Relaxed structures: Fm-3m Ag(100) on Pm-3m PbTiO3(100)

2 cells of Ag(100) on 1 of PbTiO3(100), with [010] along [010]; the film is strained by −3.8% and −3.8% in the plane and +4.9% along its normal. The learned potential PET-MAD placed the film on the substrate, for up to three pairs of terminations. DFT then relaxed up to 6 Å on each side of the interface, with the rest of the substrate held and the rest of the film rigid, and the same atoms of each slab alone.

The interface (Ag12O15Pb5Ti5), relaxed in r2SCAN+rVV10:
37
Lattice="3.9296 0 0 0 3.9296 0 0 0 44.8" pbc="T T F"
Pb 0.438 0.048 7.069
O 1.829 1.958 7.055
Ti 2.093 1.986 8.929
O 1.842 3.921 8.938
O 3.89 1.934 8.976
Pb 0.21 0.032 10.984
O 1.879 1.951 10.951
O 1.965 0 12.912
O 0 1.965 12.912
Ti 1.965 1.965 12.912
Pb 0 0 14.877
O 1.965 1.965 14.877
O 1.965 0 16.842
O 0 1.965 16.842
Ti 1.965 1.965 16.842
Pb 0 0 18.806
O 1.965 1.965 18.806
Ti 1.909 2.01 20.735
O 0.037 1.923 20.767
O 2.017 3.9 20.77
O 2.032 1.911 22.746
Pb 3.809 0.095 22.804
Ti 1.886 2.034 24.605
O 0.041 1.924 24.697
O 2.014 3.893 24.696
Ag 1.948 0.027 27.124
Ag 3.905 1.985 27.127
Ag 1.952 1.982 29.211
Ag 3.918 0.016 29.267
Ag 1.957 0.014 31.399
Ag 3.921 1.979 31.399
Ag 3.923 0.015 33.551
Ag 1.958 1.979 33.551
Ag 1.95 0.007 35.695
Ag 3.915 1.972 35.695
Ag 3.915 0.008 37.813
Ag 1.95 1.972 37.813

The strained slab of Fm-3m Ag(100) alone (Ag12), relaxed in r2SCAN+rVV10:
12
Lattice="3.9296 0 0 0 3.9296 0 0 0 24" pbc="T T F"
Ag 1.968 0.006 6.666
Ag 0.004 1.971 6.666
Ag 0.004 0.006 8.786
Ag 1.968 1.971 8.786
Ag 1.971 0.007 10.929
Ag 0.006 1.972 10.929
Ag 0.009 0.009 13.071
Ag 1.974 1.973 13.071
Ag 1.966 0.001 15.215
Ag 0.001 1.966 15.215
Ag 0.001 0.002 17.334
Ag 1.966 1.966 17.334

The interface (Ag12O15Pb5Ti5), relaxed in r2SCAN+rVV10:
37
Lattice="3.9296 0 0 0 3.9296 0 0 0 44.8" pbc="T T F"
O 2.028 0.051 6.91
O 0.057 2.022 6.906
Ti 1.885 1.895 7.05
Pb 3.807 3.829 8.742
O 2.018 2.011 8.875
O 2.021 0.035 10.875
Ti 1.895 1.903 10.895
O 0.043 2.012 10.873
Pb 0 0 12.815
O 1.965 1.965 12.815
O 1.965 0 14.78
O 0 1.965 14.78
Ti 1.965 1.965 14.78
Pb 0 0 16.745
O 1.965 1.965 16.745
O 1.965 0 18.709
O 0 1.965 18.709
Ti 1.965 1.965 18.709
Pb 0.173 3.899 20.639
O 1.885 1.978 20.669
O 3.882 1.984 22.635
O 1.864 0.008 22.658
Ti 2.072 1.947 22.674
Pb 0.344 3.896 24.531
O 1.805 1.976 24.584
Ag 1.824 1.967 27.109
Ag 3.774 0.003 27.365
Ag 1.805 0.003 29.372
Ag 3.771 1.968 29.377
Ag 3.765 0.004 31.534
Ag 1.801 1.969 31.526
Ag 1.8 0.005 33.675
Ag 3.765 1.97 33.675
Ag 1.792 1.963 35.819
Ag 3.757 3.927 35.819
Ag 3.757 1.963 37.938
Ag 1.792 3.928 37.938
